Relaxed crystal structures

WMoO6 (Pmn21), relaxed in BEEF-vdW:
{"group": "Pmn2_1", "cell": {"a": 3.708, "b": 15.796, "c": 3.906}, "sites": [["W", "2a", 0, 0.8471, 0.06], ["Mo", "2a", 0, 0.3478, 0.4352], ["O", "2a", 0, 0.1877, 0.502], ["O", "2a", 0, 0.8315, 0.5185], ["O", "2a", 0, 0.9543, 0.0337], ["O", "2a", 0, 0.6874, 0.0066], ["O", "2a", 0, 0.3326, 0.9899], ["O", "2a", 0, 0.4536, 0.4717]]}

CrW2O9 (P-1), relaxed in r2SCAN+rVV10:
{"group": "P-1", "cell": {"a": 5.33, "b": 5.351, "c": 11.711, "alpha": 97.23, "beta": 71.72, "gamma": 87.97}, "sites": [["W", "2i", 0.6214, 0.7336, 0.1707], ["W", "2i", 0.1126, 0.2352, 0.1612], ["Cr", "2i", 0.2873, 0.1884, 0.408], ["O", "2i", 0.7973, 0.7041, 0.0012], ["O", "2i", 0.8325, 0.0651, 0.166], ["O", "2i", 0.4167, 0.4848, 0.1642], ["O", "2i", 0.3573, 0.9765, 0.1301], ["O", "2i", 0.8888, 0.5711, 0.2011], ["O", "2i", 0.4384, 0.8926, 0.3308], ["O", "2i", 0.0719, 0.2667, 0.3321], ["O", "2i", 0.5044, 0.3814, 0.3915], ["O", "2i", -0.1454, 0.8152, 0.4528]]}

W2Tc2O13 (P-1), relaxed in r2SCAN+rVV10:
{"group": "P-1", "cell": {"a": 5.324, "b": 5.172, "c": 15.612, "alpha": 99.73, "beta": 92.84, "gamma": 88.92}, "sites": [["Tc", "2i", 0.7385, 0.8861, 0.11], ["W", "2i", 0.26, 0.3889, 0.1232], ["W", "2i", 0.6849, 0.9147, 0.3586], ["Tc", "2i", 0.1899, 0.4191, 0.3578], ["O", "2i", 0.757, 0.6627, 0.0047], ["O", "2i", 0.9283, 0.1289, 0.0874], ["O", "2i", 0.5554, 0.5407, 0.1371], ["O", "2i", 0.4424, 0.0112, 0.087], ["O", "2i", 0.057, 0.6634, 0.1366], ["O", "2i", 0.7423, 0.963, 0.2235], ["O", "2i", 0.2348, 0.2755, 0.2251], ["O", "2i", 0.0229, 0.1391, 0.3653], ["O", "2i", 0.4286, 0.6996, 0.324], ["O", "2i", 0.5144, 0.2282, 0.3657], ["O", "2i", 0.9397, 0.6108, 0.321], ["O", "2i", 0.7354, 0.8825, 0.4647], ["O", "2i", 0.2227, 0.5708, 0.4604]]}

V2W2O11 (C2/m), relaxed in r2SCAN+rVV10:
{"group": "C2/m", "cell": {"a": 26.39, "b": 3.703, "c": 3.996, "beta": 89.93}, "sites": [["W", "4i", 0.0709, 0, 0.0732], ["V", "4i", 0.207, 0, 0.9001], ["O", "2a", 0, 0, 0], ["O", "4i", 0.0715, 0.5, 0.9992], ["O", "4i", 0.0703, 0, 0.508], ["O", "4i", 0.1417, 0, 1.0003], ["O", "4i", 0.2063, 0, 0.5043], ["O", "4i", 0.2202, 0.5, -0.0089]]}

V4W3MoO22 (P1), relaxed in r2SCAN+rVV10:
{"group": "P1", "cell": {"a": 5.381, "b": 5.398, "c": 13.278, "alpha": 95.38, "beta": 95.62, "gamma": 94}, "sites": [["V", "1a", 0.1533, 0.0533, 0.414], ["V", "1a", 0.8553, 0.9478, 0.59], ["V", "1a", 0.3546, 0.4496, 0.5879], ["V", "1a", 0.6559, 0.5553, 0.4133], ["Mo", "1a", 0.0433, 0.1085, 0.1439], ["W", "1a", 0.9889, 0.9057, 0.863], ["W", "1a", 0.5227, 0.598, 0.1405], ["W", "1a", 0.5019, 0.4116, 0.8598], ["O", "1a", 0.0325, 0.0275, 0.0013], ["O", "1a", 0.4988, 0.4677, 0.0024], ["O", "1a", 0.0603, 0.0575, 0.2823], ["O", "1a", 0.9249, 0.9103, 0.72], ["O", "1a", 0.1448, 0.1455, 0.5629], ["O", "1a", 0.8681, 0.8605, 0.4435], ["O", "1a", 0.1514, 0.6479, 0.5867], ["O", "1a", 0.8577, 0.355, 0.4123], ["O", "1a", 0.1744, 0.654, 0.8663], ["O", "1a", 0.8605, 0.357, 0.1431], ["O", "1a", 0.2637, 0.1535, 0.8483], ["O", "1a", 0.7495, 0.8487, 0.1301], ["O", "1a", 0.2517, 0.7548, 0.1386], ["O", "1a", 0.7668, 0.2441, 0.8578], ["O", "1a", 0.3521, 0.2583, 0.1552], ["O", "1a", 0.682, 0.7454, 0.8713], ["O", "1a", 0.3551, 0.8533, 0.4122], ["O", "1a", 0.6554, 0.1502, 0.5925], ["O", "1a", 0.3678, 0.3561, 0.4385], ["O", "1a", 0.6402, 0.6447, 0.5589], ["O", "1a", 0.4412, 0.4512, 0.7198], ["O", "1a", 0.5949, 0.5925, 0.2822]]}

V4W5Mo3O34 (P1), relaxed in r2SCAN+rVV10:
{"group": "P1", "cell": {"a": 5.358, "b": 5.387, "c": 20.213, "alpha": 90.19, "beta": 96.91, "gamma": 93.56}, "sites": [["W", "1a", 0.063, 0.943, 0.0917], ["W", "1a", 0.5775, 0.4498, 0.092], ["W", "1a", 0.9569, 0.0546, 0.9066], ["W", "1a", 0.441, 0.5465, 0.9066], ["W", "1a", 0.4853, 0.2208, 0.3998], ["Mo", "1a", 0.9859, 0.7216, 0.4011], ["Mo", "1a", 0.5249, 0.7823, 0.5988], ["Mo", "1a", 0.025, 0.2819, 0.5982], ["V", "1a", 0.0961, 0.059, 0.2706], ["V", "1a", 0.5996, 0.5626, 0.2707], ["V", "1a", 0.9095, 0.9362, 0.7281], ["V", "1a", 0.412, 0.4366, 0.7277], ["O", "1a", 0.0278, 0.0123, -0.0001], ["O", "1a", 0.4961, 0.4793, -0.0006], ["O", "1a", 0.2471, 0.6875, 0.0911], ["O", "1a", 0.8472, 0.284, 0.0922], ["O", "1a", 0.3493, 0.1918, 0.0979], ["O", "1a", 0.7516, 0.7831, 0.088], ["O", "1a", 0.0855, 0.9967, 0.1851], ["O", "1a", 0.5981, 0.5182, 0.1848], ["O", "1a", 0.8873, 0.2557, 0.2725], ["O", "1a", 0.3903, 0.7577, 0.274], ["O", "1a", 0.3895, 0.2596, 0.2895], ["O", "1a", 0.8918, 0.7593, 0.29], ["O", "1a", 0.1834, 0.0103, 0.3737], ["O", "1a", 0.6851, 0.5071, 0.3738], ["O", "1a", 0.7042, -0.0038, 0.3923], ["O", "1a", 0.204, 0.5009, 0.3922], ["O", "1a", 0.4963, 0.2505, 0.4839], ["O", "1a", 0.9993, 0.7518, 0.4839], ["O", "1a", 0.771, 0.3088, 0.9077], ["O", "1a", 0.1729, 0.7145, 0.9072], ["O", "1a", 0.6773, 0.8032, 0.9126], ["O", "1a", 0.2632, 0.2131, 0.9009], ["O", "1a", 0.9062, 0.983, 0.8143], ["O", "1a", 0.4349, 0.5072, 0.8141], ["O", "1a", 0.1232, 0.7447, 0.7261], ["O", "1a", 0.6227, 0.2421, 0.7256], ["O", "1a", 0.6224, 0.7405, 0.7085], ["O", "1a", 0.1235, 0.2428, 0.7119], ["O", "1a", 0.829, 0.9937, 0.626], ["O", "1a", 0.3294, 0.4906, 0.626], ["O", "1a", 0.3071, 1.0013, 0.607], ["O", "1a", 0.8108, 0.5033, 0.6072], ["O", "1a", 0.5157, 0.7489, 0.5161], ["O", "1a", 0.0131, 0.2519, 0.5155]]}

CrV2W3O17 (P1), relaxed in r2SCAN+rVV10:
{"group": "P1", "cell": {"a": 5.353, "b": 5.363, "c": 20.6, "alpha": 90.49, "beta": 83.41, "gamma": 86.21}, "sites": [["W", "1a", 0.943, 0.958, 0.0921], ["W", "1a", 0.4298, 0.465, 0.0897], ["W", "1a", 0.0754, 0.0645, 0.9124], ["W", "1a", 0.5615, 0.574, 0.9105], ["W", "1a", 0.037, 0.3143, 0.4472], ["W", "1a", 0.5492, 0.8079, 0.4493], ["V", "1a", 0.0862, 0.9672, 0.7369], ["V", "1a", 0.5891, 0.4641, 0.7367], ["V", "1a", 0.9859, 0.304, 0.6224], ["V", "1a", 0.4866, 0.804, 0.6236], ["Cr", "1a", 0.7297, 0.3475, 0.2215], ["Cr", "1a", 0.2479, 0.9254, 0.3178], ["O", "1a", 0.1648, 0.2899, 0.0907], ["O", "1a", 0.7474, 0.7106, 0.0903], ["O", "1a", 0.6736, 0.2133, 0.0726], ["O", "1a", 0.2346, 0.7875, 0.1091], ["O", "1a", 0.8466, 0.0728, 0.1795], ["O", "1a", 0.4773, 0.4482, 0.1807], ["O", "1a", 0.9347, 0.5425, 0.2127], ["O", "1a", 0.653, 0.3055, 0.2963], ["O", "1a", 0.0452, 0.9732, 0.0015], ["O", "1a", 0.4609, 0.5603, 1.0016], ["O", "1a", 0.3398, 0.2389, 0.9126], ["O", "1a", 0.7519, 0.8256, 0.9121], ["O", "1a", 0.8301, 0.3178, 0.9245], ["O", "1a", 0.2617, 0.7371, 0.8973], ["O", "1a", 0.0665, 0.0477, 0.8209], ["O", "1a", 0.6258, 0.4882, 0.8211], ["O", "1a", 0.8865, 0.7616, 0.7379], ["O", "1a", 0.3832, 0.2645, 0.7369], ["O", "1a", 0.8917, 0.2565, 0.7159], ["O", "1a", 0.3905, 0.7627, 0.7214], ["O", "1a", 0.1936, 0.5015, 0.6226], ["O", "1a", 0.6837, 0.0121, 0.6231], ["O", "1a", 0.1802, 0.0053, 0.6388], ["O", "1a", 0.6837, 0.5161, 0.6437], ["O", "1a", 0.9475, 0.2845, 0.5381], ["O", "1a", 0.504, 0.7318, 0.5392], ["O", "1a", 0.8165, 0.9789, 0.4477], ["O", "1a", 0.2263, 0.5664, 0.4489], ["O", "1a", 0.3105, 0.0654, 0.4642], ["O", "1a", 0.738, 0.4826, 0.4337], ["O", "1a", 0.1301, 0.2017, 0.3594], ["O", "1a", 0.501, 0.8223, 0.3582], ["O", "1a", 0.0423, 0.7309, 0.3268], ["O", "1a", 0.3238, 0.9663, 0.243]]}

V2W2MoO14 (Pmmn), relaxed in r2SCAN+rVV10:
{"group": "Pmmn", "origin": 2, "cell": {"a": 33.789, "b": 3.71, "c": 4.011}, "sites": [["V", "4f", 0.0334, 0.25, 0.8993], ["W", "4f", 0.1397, 0.25, 0.0745], ["Mo", "2a", 0.25, 0.25, 0.9165], ["O", "4f", 0.9768, 0.25, 0.0097], ["O", "4f", 0.0341, 0.25, 0.5051], ["O", "4f", 0.0844, 0.25, -0.0001], ["O", "4f", 0.8607, 0.25, -0.001], ["O", "4f", 0.1401, 0.25, 0.5074], ["O", "4f", 0.1949, 0.25, -0.0022], ["O", "2b", 0.25, 0.75, -0.0048], ["O", "2a", 0.25, 0.25, 0.4922]]}

V2W8Mo2O35 (P-1), relaxed in r2SCAN+rVV10:
{"group": "P-1", "cell": {"a": 3.793, "b": 3.913, "c": 42.232, "alpha": 92.33, "beta": 92.63, "gamma": 89.56}, "sites": [["W", "2i", 0.9716, 0.9513, 0.0441], ["W", "2i", 0.1181, 0.1256, 0.1324], ["W", "2i", 0.0611, 0.0283, 0.2207], ["W", "2i", 0.2088, 0.202, 0.309], ["V", "2i", 0.1579, 0.0861, 0.3939], ["Mo", "2i", 0.7264, 0.2858, 0.4536], ["O", "1a", 0, 0, 0], ["O", "2i", 0.5033, 0.0057, 0.0441], ["O", "2i", -0.0006, 0.5038, 0.0441], ["O", "2i", 0.0448, 0.0384, 0.0883], ["O", "2i", 0.5864, 0.0712, 0.1324], ["O", "2i", 0.0903, 0.5731, 0.1324], ["O", "2i", 0.0896, 0.0769, 0.1766], ["O", "2i", 0.5928, 0.0828, 0.2207], ["O", "2i", 0.0889, 0.5808, 0.2207], ["O", "2i", 0.1344, 0.1151, 0.2648], ["O", "2i", 0.6771, 0.1478, 0.3092], ["O", "2i", 0.1811, 0.6496, 0.3087], ["O", "2i", 0.1779, 0.1546, 0.3531], ["O", "2i", 0.1924, 0.6798, 0.3951], ["O", "2i", 0.7073, 0.1675, 0.4018], ["O", "2i", 0.2223, 0.206, 0.4417], ["O", "2i", 0.7247, 0.724, 0.4499], ["O", "2i", 0.7464, 0.2442, 0.4929]]}

V2W8Mo2O35 (P-1), relaxed in r2SCAN+rVV10:
{"group": "P-1", "cell": {"a": 3.829, "b": 3.911, "c": 42.742, "alpha": 89.99, "beta": 92.46, "gamma": 89.55}, "sites": [["W", "2i", 0.9631, 0.9312, 0.0435], ["W", "2i", 0.1203, 0.0679, 0.1304], ["W", "2i", 0.0465, 0.9303, 0.2173], ["W", "2i", 0.2038, 0.0667, 0.3042], ["Mo", "2i", 0.1128, 0.9196, 0.3907], ["V", "2i", 0.2619, 0.0935, 0.474], ["O", "1a", 0, 0, 0], ["O", "2i", 0.501, 0.9809, 0.0435], ["O", "2i", 0.9961, 0.4829, 0.0435], ["O", "2i", 0.0417, -0.0005, 0.0869], ["O", "2i", 0.5824, 0.0182, 0.1304], ["O", "2i", 0.0873, 0.5162, 0.1304], ["O", "2i", 0.0834, -0.0009, 0.1738], ["O", "2i", 0.5844, 0.98, 0.2173], ["O", "2i", 0.0795, 0.482, 0.2173], ["O", "2i", 0.125, -0.0015, 0.2607], ["O", "2i", 0.666, 0.0169, 0.3042], ["O", "2i", 0.1709, 0.5151, 0.3041], ["O", "2i", 0.1659, -0.0023, 0.3476], ["O", "2i", 0.6632, 0.9787, 0.3911], ["O", "2i", 0.1549, 0.4808, 0.3903], ["O", "2i", 0.2084, -0.0028, 0.4337], ["O", "2i", 0.2419, 0.4989, 0.4736], ["O", "2i", 0.7392, 0.0125, 0.4816]]}

V2W8Mo2O35 (P1), relaxed in r2SCAN+rVV10:
{"group": "P1", "cell": {"a": 5.374, "b": 5.393, "c": 21.716, "alpha": 82.21, "beta": 81.39, "gamma": 88.8}, "sites": [["V", "1a", 0.0996, 0.0591, 0.0023], ["V", "1a", 0.5649, 0.6003, 0.9987], ["W", "1a", 0.9281, 0.8351, 0.1583], ["W", "1a", 0.4189, 0.3366, 0.1593], ["W", "1a", 0.8423, 0.8889, 0.3291], ["W", "1a", 0.3297, 0.3869, 0.3309], ["W", "1a", 0.6733, 0.7381, 0.6683], ["W", "1a", 0.1592, 0.2355, 0.672], ["W", "1a", 0.5771, 0.5281, 0.8394], ["W", "1a", 0.0647, 0.0281, 0.8441], ["Mo", "1a", 0.7551, 0.6675, 0.4981], ["Mo", "1a", 0.2352, 0.1685, 0.5023], ["O", "1a", 0.3708, 0.8684, 0.0007], ["O", "1a", 0.1836, 0.3277, 0.0138], ["O", "1a", 0.846, 0.7015, -0.0123], ["O", "1a", 0.1494, 0.1629, 0.1532], ["O", "1a", 0.7093, 0.5902, 0.1657], ["O", "1a", 0.6302, 0.0871, 0.1749], ["O", "1a", 0.216, 0.6688, 0.1424], ["O", "1a", 0.1147, 0.0592, 0.3339], ["O", "1a", 0.5486, 0.6306, 0.3266], ["O", "1a", 0.6299, 0.1373, 0.3136], ["O", "1a", 0.0431, 0.5545, 0.3463], ["O", "1a", 0.9506, 0.0258, 0.5007], ["O", "1a", 0.5589, 0.4173, 0.4999], ["O", "1a", 0.4277, 0.9133, 0.5177], ["O", "1a", 0.051, 0.5341, 0.483], ["O", "1a", 0.9502, 0.9122, 0.6658], ["O", "1a", 0.375, 0.4748, 0.6747], ["O", "1a", 0.4576, 0.9856, 0.6545], ["O", "1a", 0.8722, 0.4036, 0.6861], ["O", "1a", 0.7893, 0.8479, 0.8487], ["O", "1a", 0.3622, 0.2916, 0.8348], ["O", "1a", 0.2842, 0.7832, 0.858], ["O", "1a", 0.8631, 0.3589, 0.8256], ["O", "1a", 0.9004, -0.0372, 0.0741], ["O", "1a", 0.5464, 0.4088, 0.0727], ["O", "1a", 0.9356, 0.83, 0.245], ["O", "1a", 0.3238, 0.394, 0.244], ["O", "1a", 0.7299, 0.8265, 0.4165], ["O", "1a", 0.3418, 0.2443, 0.4153], ["O", "1a", 0.7412, 0.6613, 0.5854], ["O", "1a", 0.1723, 0.2665, 0.5838], ["O", "1a", 0.5874, 0.6931, 0.7568], ["O", "1a", 0.1482, 0.073, 0.7555], ["O", "1a", 0.5557, 0.474, 0.9283], ["O", "1a", 1.0072, 0.1185, 0.9265]]}

V2W8Mo2O35 (C2), relaxed in r2SCAN+rVV10:
{"group": "C2", "cell": {"a": 9.038, "b": 5.345, "c": 26.087, "beta": 91.35}, "sites": [["Mo", "4c", 0.6714, 0.0498, 0.0426], ["W", "4c", -0.0144, 0.045, 0.1263], ["W", "4c", 0.3323, 0.0429, 0.2103], ["W", "4c", 0.6542, 0.0396, 0.2941], ["W", "4c", 0.0011, 0.0346, 0.3782], ["V", "4c", 0.3362, 0.0242, 0.4456], ["O", "2a", 0, 0.5526, 0], ["O", "4c", 0.2838, 0.7149, 0.0012], ["O", "4c", 0.3276, 0.4172, 0.0843], ["O", "4c", 0.1147, 0.7852, 0.0842], ["O", "4c", 0.5424, 0.7811, 0.0841], ["O", "4c", 0.6578, 0.5594, 0.1688], ["O", "4c", 0.372, 0.7216, 0.1676], ["O", "4c", 0.9441, 0.7189, 0.1682], ["O", "4c", -0.0065, 0.4263, 0.2516], ["O", "4c", 0.7784, 0.7856, 0.2526], ["O", "4c", 0.21, 0.7828, 0.2521], ["O", "4c", 0.3259, 0.5638, 0.3368], ["O", "4c", 0.0414, 0.7213, 0.3357], ["O", "4c", 0.6095, 0.7188, 0.3349], ["O", "4c", 0.6639, 0.4309, 0.4189], ["O", "4c", 0.4608, 0.7959, 0.4209], ["O", "4c", 0.8834, 0.8103, 0.4213], ["O", "4c", 0.3345, 0.0278, 0.5063]]}
